Relaxed structures from a DFT study of these cases:
- bis(ethylbenzene)molybdenum adsorbed on a full inhibitor layer of pyridine (bound by pyridine → C5H4N* + ½ H2; 4.6 per nm²) on bare Mo(110)
- the reaction Mo(PhEt)2 → C16H19Mo* + H* (by C-H scission; Mo(PhEt)2 = bis(ethylbenzene)molybdenum) at a full inhibitor layer of pyridine (bound by pyridine → C5H4N* + ½ H2; 4.6 per nm²) on bare Mo(110)
- the reaction [C5H4N]* + Mo(PhEt)2 → [C5H4N]Mo(PhEt)* + PhEt (Mo(PhEt)2 = bis(ethylbenzene)molybdenum) at a full inhibitor layer of pyridine (bound by pyridine → C5H4N* + ½ H2; 4.6 per nm²) on bare Mo(110)
- the reaction Mo(PhEt)2 → Mo(PhEt)* + PhEt* (Mo(PhEt)2 = bis(ethylbenzene)molybdenum) at a full inhibitor layer of pyridine (bound by pyridine → C5H4N* + ½ H2; 4.6 per nm²) on bare Mo(110)
- bis(ethylbenzene)molybdenum adsorbed on a full inhibitor layer of pyridine (bound by pyridine → C5H4N* + ½ H2; 4.6 per nm²), less one molecule per cell, on bare Mo(110)
- the reaction Mo(PhEt)2 → C16H19Mo* + H* (by C-H scission; Mo(PhEt)2 = bis(ethylbenzene)molybdenum) at a full inhibitor layer of pyridine (bound by pyridine → C5H4N* + ½ H2; 4.6 per nm²), less one molecule per cell, on bare Mo(110)
- the reaction Mo(PhEt)2 → Mo(PhEt)* + PhEt* (Mo(PhEt)2 = bis(ethylbenzene)molybdenum) at a full inhibitor layer of pyridine (bound by pyridine → C5H4N* + ½ H2; 4.6 per nm²), less one molecule per cell, on bare Mo(110)

They can include metastable forms and reference structures, such as a clean host or a free molecule. Learned potentials proposed many of the starting structures, and made any amorphous part.

A slab (C43H38Mo89N7), relaxed in r2SCAN+rVV10 with the first 44 atoms held:
177
Lattice="12.9631 0 0 -6.1003 11.8623 0 0 0 32.5" pbc="T T F"
Mo 6.482 0 6
Mo 9.15 0.539 6
Mo 11.819 1.078 6
Mo 1.525 1.618 6
Mo 4.194 2.157 6
Mo 6.863 2.696 6
Mo 9.532 3.235 6
Mo -0.762 3.774 6
Mo 1.906 4.314 6
Mo 4.575 4.853 6
Mo 7.244 5.392 6
Mo -3.05 5.931 6
Mo -0.381 6.47 6
Mo 2.288 7.01 6
Mo 4.957 7.549 6
Mo 7.625 8.088 6
Mo -2.669 8.627 6
Mo 0 9.166 6
Mo 2.669 9.706 6
Mo 5.338 10.245 6
Mo -4.957 10.784 6
Mo -2.288 11.323 6
Mo 0 0 8.223
Mo 2.669 0.539 8.223
Mo 5.338 1.078 8.223
Mo 8.007 1.618 8.223
Mo 10.676 2.157 8.223
Mo 0.381 2.696 8.223
Mo 3.05 3.235 8.223
Mo 5.719 3.774 8.223
Mo 8.388 4.314 8.223
Mo -1.906 4.853 8.223
Mo 0.763 5.392 8.223
Mo 3.431 5.931 8.223
Mo 6.1 6.47 8.223
Mo 8.769 7.01 8.223
Mo -1.525 7.549 8.223
Mo 1.144 8.088 8.223
Mo 3.813 8.627 8.223
Mo 6.482 9.166 8.223
Mo -3.813 9.706 8.223
Mo -1.144 10.245 8.223
Mo 1.525 10.784 8.223
Mo 4.194 11.323 8.223
Mo 6.456 0.016 10.41
Mo 1.541 1.611 10.447
Mo 4.173 2.168 10.441
Mo 6.874 2.697 10.433
Mo -0.763 3.781 10.406
Mo -3.047 5.939 10.44
Mo 2.279 7.017 10.445
Mo 4.974 7.54 10.44
Mo 2.67 9.688 10.45
Mo -2.289 11.284 10.442
Mo 9.14 0.538 10.48
Mo 11.821 1.116 10.451
Mo 9.54 3.255 10.468
Mo 1.884 4.313 10.482
Mo 4.581 4.854 10.465
Mo 7.267 5.405 10.5
Mo -0.389 6.478 10.479
Mo 7.632 8.091 10.464
Mo -2.677 8.605 10.474
Mo 0.013 9.184 10.475
Mo 5.328 10.281 10.462
Mo -4.973 10.77 10.474
Mo 5.394 1.076 12.537
Mo 2.689 0.555 12.559
Mo 8.033 1.633 12.624
Mo 10.702 2.123 12.619
Mo 5.732 3.79 12.638
Mo 8.388 4.325 12.601
Mo -1.847 4.815 12.612
Mo 0.785 5.388 12.648
Mo 3.382 5.883 12.616
Mo -1.546 7.567 12.617
Mo 3.732 8.665 12.579
Mo 6.428 9.125 12.614
Mo -1.115 10.241 12.615
Mo 4.228 11.353 12.606
Mo 0.036 0.001 12.724
Mo 0.378 2.678 12.693
Mo 3.166 3.208 12.709
Mo 6.019 6.492 12.678
Mo 1.129 8.003 12.673
Mo -3.779 9.783 12.73
Mo 1.536 10.832 12.671
Mo 8.711 7.12 12.8
C 6.851 0.612 14.232
N 9.463 5.316 14.246
C -2.505 6.344 14.206
C 1.264 1.464 14.284
N 2.665 1.767 14.313
C -1.219 3.286 14.251
N -0.172 4.259 14.324
C 4.036 4.533 14.331
N 5.323 5.172 14.343
C 2.733 10.029 14.266
C 7.309 10.46 14.252
N -0.063 11.297 14.26
N 2.38 8.653 14.363
N -4.275 10.309 14.749
C 6.69 8.165 14.83
C 6.326 9.533 14.771
C 8.117 7.857 14.918
H 5.352 9.872 15.084
C -3.974 9.008 15.219
H 5.96 7.49 15.261
H -2.911 8.814 15.286
C 3.408 1.507 15.444
H 4.472 1.697 15.352
H 10.413 2.084 15.439
H 8.363 4 15.412
H -1.096 7.423 15.427
H -0.994 9.837 15.422
H 3.423 11.727 15.408
H -0.379 0.878 15.523
C 0.684 1.057 15.502
C 7.153 1.207 15.498
H 7.714 2.135 15.482
C 11.241 2.789 15.489
C 9.095 4.796 15.465
C 5.991 5.283 15.541
H 1.029 5.426 15.547
H 6.989 5.679 15.464
C -1.923 6.717 15.457
H 2.437 6.903 15.488
C 2.64 7.966 15.528
C 3.213 10.664 15.453
C -0.415 10.752 15.483
H 2.469 3.863 15.636
C 3.464 4.279 15.614
C 0.292 4.633 15.563
H 8.341 7.013 15.564
C 2.831 1.162 16.631
C 3.361 9.976 16.628
C 6.765 0.66 16.687
C 1.405 0.971 16.698
C -1.189 3.135 16.698
C -0.146 4.085 16.73
C 5.446 4.979 16.75
C 9.598 5.229 16.653
C -2.342 6.206 16.651
C 3.092 8.583 16.656
C -0.071 11.309 16.671
C 4.114 4.508 16.794
Mo -4.319 10.507 16.9
H 6.481 7.524 17.382
H 3.446 1.149 17.519
H 3.689 10.49 17.525
H 0.862 1.106 17.624
H 7.008 1.144 17.625
H 11.39 2.704 17.616
H 9.245 4.779 17.573
H 6.037 5.116 17.647
H -1.88 6.517 17.581
H 8.869 7.585 17.607
H 3.246 7.995 17.553
H -0.371 10.821 17.588
H 3.63 4.289 17.74
H 0.289 4.42 17.664
H 5.506 8.932 17.731
H -1.99 8.918 17.879
C 6.308 8.305 18.125
C -4.137 8.563 18.066
C -2.948 9.335 18.164
C 7.546 9.129 18.275
C -3.036 10.648 18.712
C 7.474 10.469 18.776
H -2.145 11.244 18.855
H 6.506 10.921 18.958
C -4.294 11.156 19.107
H 4.98 7.062 19.315
H 1.75 0.322 19.442
C 5.881 7.666 19.447
H 6.669 7.018 19.837
H 5.674 8.426 20.204

A slab (C46H44Mo89N6), relaxed in r2SCAN+rVV10 with the first 44 atoms held:
185
Lattice="12.9631 0 0 -6.1003 11.8623 0 0 0 30" pbc="T T F"
Mo 6.482 0 6
Mo 9.15 0.539 6
Mo 11.819 1.078 6
Mo 1.525 1.618 6
Mo 4.194 2.157 6
Mo 6.863 2.696 6
Mo 9.532 3.235 6
Mo -0.762 3.774 6
Mo 1.906 4.314 6
Mo 4.575 4.853 6
Mo 7.244 5.392 6
Mo -3.05 5.931 6
Mo -0.381 6.47 6
Mo 2.288 7.01 6
Mo 4.957 7.549 6
Mo 7.625 8.088 6
Mo -2.669 8.627 6
Mo 0 9.166 6
Mo 2.669 9.706 6
Mo 5.338 10.245 6
Mo -4.957 10.784 6
Mo -2.288 11.323 6
Mo 0 0 8.223
Mo 2.669 0.539 8.223
Mo 5.338 1.078 8.223
Mo 8.007 1.618 8.223
Mo 10.676 2.157 8.223
Mo 0.381 2.696 8.223
Mo 3.05 3.235 8.223
Mo 5.719 3.774 8.223
Mo 8.388 4.314 8.223
Mo -1.906 4.853 8.223
Mo 0.763 5.392 8.223
Mo 3.431 5.931 8.223
Mo 6.1 6.47 8.223
Mo 8.769 7.01 8.223
Mo -1.525 7.549 8.223
Mo 1.144 8.088 8.223
Mo 3.813 8.627 8.223
Mo 6.482 9.166 8.223
Mo -3.813 9.706 8.223
Mo -1.144 10.245 8.223
Mo 1.525 10.784 8.223
Mo 4.194 11.323 8.223
Mo 6.448 0.019 10.423
Mo 4.171 2.171 10.445
Mo 6.876 2.687 10.445
Mo 4.972 7.53 10.439
Mo 7.61 8.104 10.446
Mo -2.65 8.615 10.447
Mo 9.145 0.529 10.488
Mo 11.807 1.091 10.46
Mo 1.537 1.598 10.451
Mo 9.54 3.251 10.482
Mo -0.757 3.759 10.456
Mo 1.897 4.314 10.463
Mo 4.576 4.85 10.451
Mo 7.248 5.387 10.472
Mo 9.902 5.948 10.451
Mo -0.386 6.469 10.487
Mo 2.278 7.025 10.45
Mo 0.012 9.185 10.489
Mo 2.669 9.689 10.461
Mo 5.338 10.255 10.473
Mo -4.953 10.781 10.452
Mo -2.291 11.315 10.471
Mo 2.643 0.55 12.615
Mo 5.323 1.067 12.593
Mo 8.021 1.624 12.63
Mo 10.706 2.154 12.649
Mo 0.39 2.696 12.608
Mo 3.09 3.208 12.62
Mo 5.745 3.771 12.62
Mo 8.382 4.296 12.63
Mo 0.782 5.421 12.629
Mo 3.415 5.875 12.589
Mo 6.065 6.487 12.611
Mo 8.764 7.01 12.604
Mo -1.537 7.563 12.639
Mo 3.797 8.67 12.579
Mo 6.491 9.152 12.625
Mo -3.806 9.712 12.615
Mo -1.111 10.212 12.63
Mo 4.231 11.334 12.647
Mo 6.832 11.848 12.634
Mo -1.899 4.859 12.682
Mo 1.153 7.997 12.693
Mo 1.549 10.836 12.697
C 6.879 0.569 14.238
C 4.093 4.344 14.237
C 7.506 10.303 14.23
C -1.201 3.288 14.265
N -0.106 4.204 14.258
N 5.085 5.373 14.269
N 9.24 5.505 14.289
C -2.633 6.428 14.25
C 2.804 10.034 14.261
N -4.386 11.246 14.27
N -0.169 11.362 14.265
N 2.437 8.658 14.356
H 1.271 5.315 15.352
H 6.277 6.623 15.44
H 2.598 6.879 15.425
C 2.856 7.932 15.448
H 6.232 9.059 15.449
H -1.363 10.099 15.422
C 3.465 10.621 15.389
H 3.664 11.69 15.361
H 3.034 0.483 15.457
C 7.207 1.168 15.499
H 7.904 2.002 15.485
C 11.239 2.942 15.55
H 2.897 3.049 15.483
C 3.656 3.828 15.5
H 7.876 4.451 15.457
C 0.4 4.68 15.451
C 8.685 5.173 15.508
C 5.542 5.826 15.495
C -2.2 6.97 15.502
H -1.356 7.654 15.482
C 7.071 9.751 15.476
C -0.663 10.926 15.486
C -3.854 11.599 15.498
H 10.415 2.234 15.581
C 3.517 8.494 16.502
C 3.807 9.877 16.491
C 6.673 0.738 16.678
C -1.258 3.497 16.707
C 4.15 4.278 16.691
C -0.161 4.389 16.652
C 5.125 5.309 16.68
C 9.105 5.709 16.686
C -2.797 6.645 16.687
C 7.658 10.08 16.664
C -4.259 11.039 16.667
C -0.33 11.504 16.666
H 3.805 7.86 17.33
H 4.3 10.331 17.342
H 6.923 1.228 17.611
H 3.803 3.856 17.627
H 0.258 4.822 17.552
H 8.62 5.402 17.605
H 5.539 5.704 17.6
H -2.45 7.082 17.616
H 7.318 9.632 17.592
H -0.763 11.121 17.581
H -3.777 11.345 17.587
H 9.447 0.497 17.687
H 1.252 1.94 17.715
H 11.254 3.248 17.657
H 11.897 0 17.909
C 10.042 1.011 18.434
H 1.116 9.182 18.412
C 11.424 0.724 18.567
H 1.765 10.801 18.66
H 2.619 1.79 18.83
C 1.555 2.031 18.76
H 1.424 3.074 19.055
H 8.378 2.196 19.179
H 3.386 8.934 19.234
C 1.465 9.885 19.171
C 9.436 1.978 19.273
H 0.904 0.063 19.381
C 12.214 1.384 19.544
C 0.724 1.107 19.654
H 0.621 10.117 19.825
C 2.638 9.297 19.942
C 10.212 2.655 20.244
C 11.593 2.355 20.377
H 2.3 8.415 20.504
H 5.282 9.368 20.542
Mo 10.443 0.421 20.609
H 1.035 1.221 20.697
H 9.751 3.389 20.894
C 3.328 10.229 20.9
H -0.78 2.861 21.135
C 4.723 10.092 21.126
H 1.558 11.348 21.479
C 2.619 11.208 21.647
C 5.397 10.9 22.074
H 6.466 10.793 22.217
C 9.384 0.152 22.605
C 4.673 11.861 22.82
H 8.83 0.902 23.157
H 11.286 0.63 23.537

A slab (C46H44Mo89N6), relaxed in r2SCAN+rVV10 with the first 44 atoms held:
185
Lattice="12.9631 0 0 -6.1003 11.8623 0 0 0 30" pbc="T T F"
Mo 6.482 0 6
Mo 9.15 0.539 6
Mo 11.819 1.078 6
Mo 1.525 1.618 6
Mo 4.194 2.157 6
Mo 6.863 2.696 6
Mo 9.532 3.235 6
Mo -0.762 3.774 6
Mo 1.906 4.314 6
Mo 4.575 4.853 6
Mo 7.244 5.392 6
Mo -3.05 5.931 6
Mo -0.381 6.47 6
Mo 2.288 7.01 6
Mo 4.957 7.549 6
Mo 7.625 8.088 6
Mo -2.669 8.627 6
Mo 0 9.166 6
Mo 2.669 9.706 6
Mo 5.338 10.245 6
Mo -4.957 10.784 6
Mo -2.288 11.323 6
Mo 0 0 8.223
Mo 2.669 0.539 8.223
Mo 5.338 1.078 8.223
Mo 8.007 1.618 8.223
Mo 10.676 2.157 8.223
Mo 0.381 2.696 8.223
Mo 3.05 3.235 8.223
Mo 5.719 3.774 8.223
Mo 8.388 4.314 8.223
Mo -1.906 4.853 8.223
Mo 0.763 5.392 8.223
Mo 3.431 5.931 8.223
Mo 6.1 6.47 8.223
Mo 8.769 7.01 8.223
Mo -1.525 7.549 8.223
Mo 1.144 8.088 8.223
Mo 3.813 8.627 8.223
Mo 6.482 9.166 8.223
Mo -3.813 9.706 8.223
Mo -1.144 10.245 8.223
Mo 1.525 10.784 8.223
Mo 4.194 11.323 8.223
Mo 6.448 0.017 10.423
Mo 4.171 2.169 10.445
Mo 6.877 2.688 10.447
Mo -3.061 5.95 10.449
Mo 2.277 7.025 10.45
Mo 4.971 7.53 10.441
Mo 7.609 8.105 10.447
Mo -2.652 8.614 10.447
Mo 9.146 0.533 10.49
Mo 11.807 1.093 10.461
Mo 1.536 1.596 10.451
Mo 9.539 3.25 10.483
Mo -0.756 3.757 10.453
Mo 1.898 4.312 10.464
Mo 4.576 4.851 10.451
Mo 7.249 5.39 10.472
Mo -0.386 6.469 10.483
Mo 0.011 9.183 10.487
Mo 2.672 9.69 10.46
Mo 5.337 10.256 10.475
Mo -4.953 10.781 10.452
Mo -2.292 11.311 10.471
Mo 2.645 0.552 12.615
Mo 5.319 1.066 12.592
Mo 8.019 1.624 12.637
Mo 0.387 2.695 12.609
Mo 3.093 3.21 12.62
Mo 5.749 3.772 12.616
Mo 8.379 4.295 12.633
Mo 0.787 5.425 12.628
Mo 3.418 5.875 12.594
Mo 6.062 6.49 12.613
Mo 8.765 7.012 12.607
Mo -1.54 7.561 12.639
Mo 3.797 8.672 12.584
Mo 6.49 9.152 12.626
Mo -3.811 9.712 12.621
Mo -1.117 10.212 12.627
Mo 4.228 11.337 12.647
Mo 6.827 11.852 12.635
Mo 10.706 2.161 12.655
Mo -1.902 4.859 12.67
Mo 1.148 8 12.685
Mo 1.544 10.841 12.686
C 6.846 0.578 14.246
C 4.128 4.321 14.241
C 2.815 10.041 14.246
C 7.496 10.332 14.23
C -1.203 3.344 14.269
N -0.039 4.172 14.257
N 5.048 5.414 14.274
N 9.208 5.525 14.291
C -2.619 6.391 14.25
N -4.355 11.229 14.272
N -0.13 11.309 14.267
N 2.396 8.682 14.357
H 1.455 5.132 15.331
H 3.718 11.683 15.328
C 0.53 4.581 15.443
H 6.136 6.757 15.443
H -1.203 9.932 15.41
C 3.451 10.629 15.385
H 3.123 0.394 15.455
C 7.145 1.173 15.515
H 7.765 2.066 15.507
H 3.05 2.928 15.486
C 3.738 3.769 15.504
H 7.786 4.553 15.46
C 8.632 5.231 15.51
C 5.46 5.909 15.499
C -2.157 6.911 15.501
H 2.351 6.953 15.509
H -1.271 7.54 15.48
C 2.68 7.986 15.509
H 6.167 9.15 15.452
C 7.035 9.803 15.477
C -0.561 10.804 15.484
C -3.805 11.555 15.5
H 10.343 2.405 15.595
C 11.231 3.028 15.559
C 3.682 9.915 16.533
C 3.29 8.556 16.587
C 6.677 0.668 16.694
C -1.193 3.519 16.715
C -0.023 4.312 16.654
C 4.192 4.26 16.696
C 5.078 5.368 16.686
C 9.079 5.748 16.687
C -2.771 6.623 16.686
C 7.631 10.113 16.665
C -4.243 11.025 16.671
C -0.235 11.367 16.674
H 9.329 0.903 17.256
H 4.137 10.382 17.397
H 3.463 7.952 17.469
H 6.914 1.145 17.637
H 3.882 3.809 17.631
H 0.454 4.684 17.552
H 8.577 5.473 17.606
H 5.455 5.799 17.605
H -2.398 7.038 17.615
H 7.271 9.679 17.591
H -0.616 10.929 17.588
H -3.753 11.312 17.593
H 11.667 0.116 17.684
H -1.649 3.299 17.67
C 9.857 1.228 18.144
H 1.126 1.877 18.12
C 11.167 0.758 18.403
H 8.226 2.472 18.865
H 1.804 10.083 18.908
C 9.228 2.108 19.058
C 1.29 1.773 19.195
H -5.601 11.633 19.324
H 2.331 1.48 19.356
H 4.027 9.125 19.438
C 11.86 1.148 19.58
H 1.139 2.754 19.652
H 6.413 9.623 19.686
C 0.327 0.743 19.792
C 2.297 10.354 19.835
C 3.569 9.812 20.138
Mo 9.828 0.23 20.179
C 9.905 2.501 20.24
H 5.86 8.023 20.186
C 11.213 2.019 20.495
C 6.352 8.934 20.531
H 0.721 11.693 20.503
C 1.689 11.265 20.734
H 7.367 8.668 20.829
H 0.519 0.625 20.863
H 9.421 3.162 20.949
C 4.262 10.172 21.324
H 11.729 2.314 21.403
C 5.6 9.579 21.687
C 2.358 11.622 21.931
H 6.212 10.373 22.127
C 3.636 11.085 22.217
H 5.451 8.837 22.481
H 8 0.46 22.619
H 4.15 11.373 23.128

A slab (C46H44Mo89N6), relaxed in r2SCAN+rVV10 with the first 44 atoms held:
185
Lattice="12.9631 0 0 -6.1003 11.8623 0 0 0 30" pbc="T T F"
Mo 6.482 0 6
Mo 9.15 0.539 6
Mo 11.819 1.078 6
Mo 1.525 1.618 6
Mo 4.194 2.157 6
Mo 6.863 2.696 6
Mo 9.532 3.235 6
Mo -0.762 3.774 6
Mo 1.906 4.314 6
Mo 4.575 4.853 6
Mo 7.244 5.392 6
Mo -3.05 5.931 6
Mo -0.381 6.47 6
Mo 2.288 7.01 6
Mo 4.957 7.549 6
Mo 7.625 8.088 6
Mo -2.669 8.627 6
Mo 0 9.166 6
Mo 2.669 9.706 6
Mo 5.338 10.245 6
Mo -4.957 10.784 6
Mo -2.288 11.323 6
Mo 0 0 8.223
Mo 2.669 0.539 8.223
Mo 5.338 1.078 8.223
Mo 8.007 1.618 8.223
Mo 10.676 2.157 8.223
Mo 0.381 2.696 8.223
Mo 3.05 3.235 8.223
Mo 5.719 3.774 8.223
Mo 8.388 4.314 8.223
Mo -1.906 4.853 8.223
Mo 0.763 5.392 8.223
Mo 3.431 5.931 8.223
Mo 6.1 6.47 8.223
Mo 8.769 7.01 8.223
Mo -1.525 7.549 8.223
Mo 1.144 8.088 8.223
Mo 3.813 8.627 8.223
Mo 6.482 9.166 8.223
Mo -3.813 9.706 8.223
Mo -1.144 10.245 8.223
Mo 1.525 10.784 8.223
Mo 4.194 11.323 8.223
Mo 6.455 0.006 10.42
Mo 4.161 2.15 10.447
Mo 6.893 2.689 10.438
Mo 4.573 4.847 10.434
Mo 9.88 5.959 10.413
Mo 2.27 7.014 10.433
Mo 4.97 7.522 10.442
Mo 7.599 8.116 10.437
Mo -2.65 8.618 10.431
Mo 2.681 9.68 10.438
Mo 9.145 0.536 10.479
Mo 11.823 1.12 10.472
Mo 1.517 1.601 10.505
Mo 9.538 3.26 10.467
Mo -0.754 3.788 10.469
Mo 1.879 4.285 10.493
Mo 7.254 5.402 10.454
Mo -0.401 6.469 10.478
Mo 0.013 9.184 10.481
Mo 5.35 10.27 10.486
Mo -4.947 10.8 10.464
Mo -2.294 11.317 10.475
Mo 5.315 1.076 12.585
Mo 8.007 1.609 12.615
Mo 10.661 2.142 12.6
Mo 5.792 3.76 12.566
Mo 8.407 4.301 12.628
Mo 3.435 5.871 12.606
Mo 6.076 6.503 12.605
Mo 8.765 7.023 12.565
Mo -1.515 7.546 12.619
Mo 3.795 8.658 12.58
Mo 6.488 9.134 12.612
Mo -3.815 9.699 12.566
Mo -1.092 10.208 12.643
Mo 4.181 11.283 12.626
Mo 12.913 0.047 12.747
Mo 2.722 0.536 12.682
Mo 3.137 3.214 12.656
Mo -1.889 4.841 12.693
Mo 0.868 5.461 12.657
Mo 1.158 8.011 12.657
Mo 1.547 10.831 12.675
Mo 0.369 2.701 12.927
H 11.239 0.582 13.662
C 6.739 0.548 14.233
C -2.664 6.418 14.217
C -5.372 10.492 14.178
C 4.41 4.226 14.269
N 4.77 5.619 14.268
N 9.157 5.567 14.267
N 2.363 8.694 14.338
C 2.865 10.03 14.266
N -4.022 10.946 14.314
N 0.05 11.102 14.327
C -0.937 4 14.378
N 0.41 4.341 14.377
C 0.431 1.534 14.925
H 2.543 2.011 15.136
H 5.967 9.493 15.21
C 7.034 9.708 15.239
H 11.293 1.096 15.339
H 5.346 7.314 15.322
H 7.51 2.189 15.4
H 7.631 4.741 15.418
C 5.167 6.249 15.42
C -2.261 7.029 15.442
H -1.349 7.619 15.428
C -3.319 10.581 15.432
C 7.119 1.177 15.46
H 4.477 2.479 15.512
C 4.639 3.547 15.498
C 8.487 5.405 15.463
H 2.034 6.99 15.482
C 2.459 7.987 15.515
H -0.429 9.49 15.549
C 3.417 10.571 15.469
H -2.325 11.002 15.5
H 3.718 11.611 15.462
H 2.128 4.585 15.59
C -0.031 10.498 15.566
C 12.293 1.063 15.741
C 1.681 1.609 15.663
C -1.497 3.764 15.724
C 1.056 4.437 15.656
H 10.455 3.372 15.784
C 7.783 9.356 16.337
C -3.85 9.81 16.43
C 5.104 4.184 16.63
C 5.34 5.575 16.597
C 8.863 6.031 16.611
C -2.958 6.865 16.603
C 3.027 8.507 16.64
C 3.521 9.833 16.619
C 6.963 0.569 16.675
C 0.317 4.99 16.724
C 0.336 11.114 16.721
C -1.047 4.603 16.775
H 3.991 0.814 16.89
Mo 0.194 2.746 16.923
C 12.444 0.558 17.044
C 1.889 1.131 16.978
H 7.341 8.776 17.14
H -3.237 9.584 17.291
H 5.303 3.614 17.531
H 0.765 5.58 17.509
H 8.293 5.861 17.516
H 5.674 6.117 17.473
H -2.615 7.329 17.519
H 3.079 7.897 17.533
H 3.946 10.27 17.514
H 11.584 0.201 17.594
H 7.24 1.083 17.589
C 3.262 1.189 17.615
H -1.675 4.882 17.603
C 0.746 0.667 17.677
H 0.234 10.581 17.658
H 3.533 2.235 17.787
H 2.986 4.95 18.371
H 0.84 0.377 18.715
H -2.959 11.225 18.787
C 3.432 0.407 18.911
H 4.479 0.431 19.221
C 0.911 3.259 19.241
H 1.688 2.508 19.263
C -0.457 2.879 19.344
H -0.73 1.836 19.413
C 2.761 4.932 19.448
C 1.308 4.583 19.605
H 2.842 0.818 19.732
H 2.698 7.096 19.661
C -1.4 3.829 19.816
H 3.358 4.099 19.841
H 10.528 3.528 19.935
H 4.287 6.385 19.924
C 0.359 5.478 20.034
C -1.006 5.098 20.141
C 3.218 6.235 20.085
H 0.647 6.481 20.324
H -1.727 5.813 20.518
H 3.035 6.238 21.162

A slab (C46H44Mo89N6), relaxed in r2SCAN+rVV10 with the first 44 atoms held:
185
Lattice="12.9631 0 0 -6.1003 11.8623 0 0 0 30" pbc="T T F"
Mo 6.482 0 6
Mo 9.15 0.539 6
Mo 11.819 1.078 6
Mo 1.525 1.618 6
Mo 4.194 2.157 6
Mo 6.863 2.696 6
Mo 9.532 3.235 6
Mo -0.762 3.774 6
Mo 1.906 4.314 6
Mo 4.575 4.853 6
Mo 7.244 5.392 6
Mo -3.05 5.931 6
Mo -0.381 6.47 6
Mo 2.288 7.01 6
Mo 4.957 7.549 6
Mo 7.625 8.088 6
Mo -2.669 8.627 6
Mo 0 9.166 6
Mo 2.669 9.706 6
Mo 5.338 10.245 6
Mo -4.957 10.784 6
Mo -2.288 11.323 6
Mo 0 0 8.223
Mo 2.669 0.539 8.223
Mo 5.338 1.078 8.223
Mo 8.007 1.618 8.223
Mo 10.676 2.157 8.223
Mo 0.381 2.696 8.223
Mo 3.05 3.235 8.223
Mo 5.719 3.774 8.223
Mo 8.388 4.314 8.223
Mo -1.906 4.853 8.223
Mo 0.763 5.392 8.223
Mo 3.431 5.931 8.223
Mo 6.1 6.47 8.223
Mo 8.769 7.01 8.223
Mo -1.525 7.549 8.223
Mo 1.144 8.088 8.223
Mo 3.813 8.627 8.223
Mo 6.482 9.166 8.223
Mo -3.813 9.706 8.223
Mo -1.144 10.245 8.223
Mo 1.525 10.784 8.223
Mo 4.194 11.323 8.223
Mo 6.454 0.01 10.419
Mo 6.897 2.692 10.439
Mo -0.748 3.761 10.413
Mo 4.571 4.84 10.439
Mo 9.895 5.957 10.433
Mo 2.271 7.009 10.436
Mo 4.961 7.517 10.446
Mo 7.595 8.109 10.44
Mo -2.642 8.613 10.438
Mo 2.676 9.68 10.44
Mo 9.149 0.54 10.471
Mo 11.832 1.12 10.476
Mo 1.537 1.594 10.502
Mo 4.163 2.151 10.45
Mo 9.542 3.268 10.471
Mo 1.873 4.274 10.498
Mo 7.252 5.398 10.467
Mo -0.382 6.471 10.476
Mo 0.018 9.182 10.483
Mo 5.342 10.26 10.476
Mo -4.947 10.789 10.457
Mo -2.29 11.309 10.475
Mo 5.311 1.071 12.591
Mo 8.011 1.63 12.606
Mo 10.691 2.21 12.628
Mo 5.78 3.755 12.581
Mo -1.863 4.881 12.635
Mo 0.779 5.409 12.631
Mo 3.409 5.866 12.596
Mo 6.046 6.521 12.616
Mo 8.788 7.004 12.575
Mo -1.509 7.611 12.625
Mo 3.779 8.667 12.581
Mo 6.48 9.118 12.604
Mo -3.817 9.682 12.58
Mo -1.088 10.212 12.643
Mo 4.188 11.294 12.615
Mo 2.7 0.529 12.674
Mo 3.138 3.224 12.691
Mo 8.344 4.323 12.661
Mo 1.156 8.012 12.662
Mo 1.546 10.845 12.663
Mo 6.815 11.824 12.696
Mo 0.476 2.574 12.928
H 11.231 0.617 13.648
C 6.79 0.578 14.228
C -1.315 3.418 14.214
N -0.153 4.241 14.195
C -2.682 6.189 14.175
C 7.597 10.425 14.189
C 4.435 4.266 14.303
N 9.004 5.588 14.332
N 4.641 5.685 14.294
C 2.858 10.07 14.253
N -4.057 10.99 14.313
N 0.011 11.177 14.309
N 2.338 8.742 14.356
C 0.681 1.643 15.004
H 11.711 0.69 15.23
C -2.204 7.007 15.245
H -1.193 7.412 15.167
H 5.079 7.437 15.314
H 6.045 9.358 15.254
C 7.078 9.695 15.304
H 7.619 2.178 15.41
H 2.652 2.527 15.361
C 5.026 6.362 15.418
C 3.408 10.646 15.44
H 3.72 11.683 15.398
C 7.168 1.191 15.464
H 4.747 2.539 15.53
C 4.8 3.619 15.51
C 0.357 4.596 15.513
H 1.334 5.066 15.456
C 8.349 5.705 15.529
H -0.626 9.612 15.528
C -0.149 10.585 15.55
C -3.382 10.834 15.497
C 11.128 3.177 15.583
H 7.443 5.12 15.61
H 1.944 7.102 15.569
C 2.39 8.091 15.566
H -2.436 11.358 15.552
C -0.327 0.93 15.723
H 10.3 2.478 15.655
C 1.841 1.974 15.818
C -2.921 7.166 16.404
C -0.559 4.952 16.535
C 7.804 9.53 16.454
C -3.879 10.121 16.548
C -1.743 4.182 16.569
C 5.235 4.309 16.63
C 5.309 5.712 16.593
C 8.825 6.471 16.557
C 3.475 9.954 16.62
C 6.947 0.597 16.675
C 2.941 8.647 16.683
C 0.235 11.179 16.71
Mo 0.062 2.837 16.898
C -0.258 0.59 17.091
C 2.027 1.503 17.141
H 4.126 1.27 17.181
H -2.516 7.75 17.221
H 10.48 4.312 17.342
H -0.352 5.709 17.277
H 7.378 9.002 17.299
H 5.534 3.767 17.521
H 5.618 6.29 17.456
H 8.271 6.504 17.487
H -3.3 10.066 17.461
H 3.885 10.421 17.508
H 11.892 0.061 17.57
H 7.235 1.095 17.594
H 2.95 8.077 17.601
H 0.073 10.659 17.647
C 0.925 0.911 17.798
C 3.353 1.688 17.836
H 3.579 2.755 17.902
H 2.834 5.503 18.007
H 1 0.671 18.85
C 0.872 3.756 19.017
C 2.51 5.68 19.041
H 1.734 3.11 19.09
C 3.493 1.036 19.206
C 1.117 5.15 19.219
H 2.491 6.763 19.19
H -2.805 11.825 19.156
C -0.429 3.212 19.261
H -0.548 2.175 19.548
H 4.511 1.17 19.577
C -1.468 4.11 19.639
C 0.078 5.972 19.576
H 0.263 7.031 19.734
C -1.23 5.45 19.772
H 4.529 5.494 19.818
H 2.817 1.462 19.95
H 10.509 3.71 19.851
H 3.617 3.988 19.866
C 3.538 5.069 19.995
H -2.031 6.116 20.076
H 3.264 5.261 21.034
